Relaxed surfaces of YAlCO (R-3m)

Miller indices refer to the conventional cell with roughly a = 3.4 Å, c = 31.4 Å. A slab's termination, or an adsorbate's site, needn't be the most stable one. Unless it was free, the lattice is the bulk crystal's, which may come from another functional.

A (01-12) slab (8 Al, 8 C, 8 O and 8 Y atoms), relaxed in r2SCAN:
32
Lattice="3.4585 0 0 0 10.5078 0 0 0 27.1724" pbc="T T F"
O 0 9.095 8.037
Al 0 7.333 8.152
C 1.729 6.474 8.575
Y 1.729 9.974 9.094
Y 0 4.537 9.161
C 1.729 2.985 9.947
O 0 0.312 10.296
Al 1.729 6.746 10.636
Al 0 2.071 10.729
O 1.729 8.588 10.89
C 0 5.868 11.407
Y 1.729 4.099 12.126
Y 0 9.485 12.112
C 0 2.295 12.823
O 1.729 10.202 13.362
Al 0 6.183 13.486
Al 1.729 1.479 13.686
O 0 7.968 13.811
C 1.729 5.367 14.349
Y 0 3.563 15.047
Y 1.729 8.685 15.06
C 1.729 1.794 15.765
O 0 9.581 16.283
Al 1.729 5.591 16.443
Al 0 0.916 16.537
O 1.729 7.35 16.876
C 0 4.677 17.225
Y 1.729 3.125 18.011
Y 0 8.196 18.078
C 0 1.188 18.598
Al 1.729 0.329 19.02
O 1.729 9.075 19.135

A (01-15) slab (16 Al, 16 C, 16 O and 16 Y atoms), relaxed in r2SCAN:
64
Lattice="6.917 0 0 1.7293 11.4607 0 0 0 26.0844" pbc="T T F"
Y 6.901 1.272 7.904
Al 1.735 7.791 8.68
Al 5.184 7.773 8.697
C 3.455 6.803 8.845
C 6.923 6.825 8.861
O 1.632 0.613 8.97
O 5.286 0.599 9.017
Y 1.749 4.912 8.982
Y 5.167 4.905 8.982
O 1.746 9.499 8.976
O 5.17 9.453 9.058
C 6.914 3.118 9.241
C 3.461 3.266 9.401
Al 1.88 2.106 9.923
Al 5.036 2.105 9.946
Y 6.913 10.189 10.184
Y 3.464 10.251 10.204
Al 3.454 6.665 10.939
Al 6.92 6.658 10.947
C 1.722 5.614 11.473
C 5.194 5.626 11.477
Y 6.917 3.745 11.714
O 3.448 8.325 11.656
O 6.927 8.319 11.665
O 1.714 10.67 11.677
O 5.204 10.678 11.679
Y 3.459 3.822 11.773
C 1.731 1.85 11.926
C 5.185 1.892 11.962
Al 3.476 0.815 12.499
Al 6.899 0.808 12.488
Y 5.189 8.84 13.034
Y 1.728 8.863 13.051
Al 1.712 5.427 13.585
Al 5.205 5.434 13.596
C 6.92 4.351 14.122
C 3.456 4.392 14.158
Y 1.729 2.42 14.312
Y 5.187 2.498 14.37
O 1.713 7.025 14.405
O 5.203 7.033 14.408
O 3.469 9.377 14.429
O 6.907 9.384 14.419
C 3.466 0.628 14.612
C 6.911 0.616 14.607
Al 3.463 11.038 15.146
Al 6.914 11.045 15.138
Y 3.453 7.452 15.88
Y 6.922 7.514 15.9
Al 7.069 4.137 16.138
Al 3.308 4.136 16.161
C 1.727 2.976 16.683
C 5.191 3.124 16.843
O 1.747 8.249 17.026
Y 3.439 1.33 17.103
Y 6.938 1.337 17.102
O 3.556 5.629 17.115
O 6.819 5.643 17.067
O 5.171 8.204 17.109
C 3.462 10.9 17.239
C 6.911 10.878 17.223
Al 1.733 9.93 17.387
Al 5.182 9.912 17.404
Y 5.204 4.97 18.181
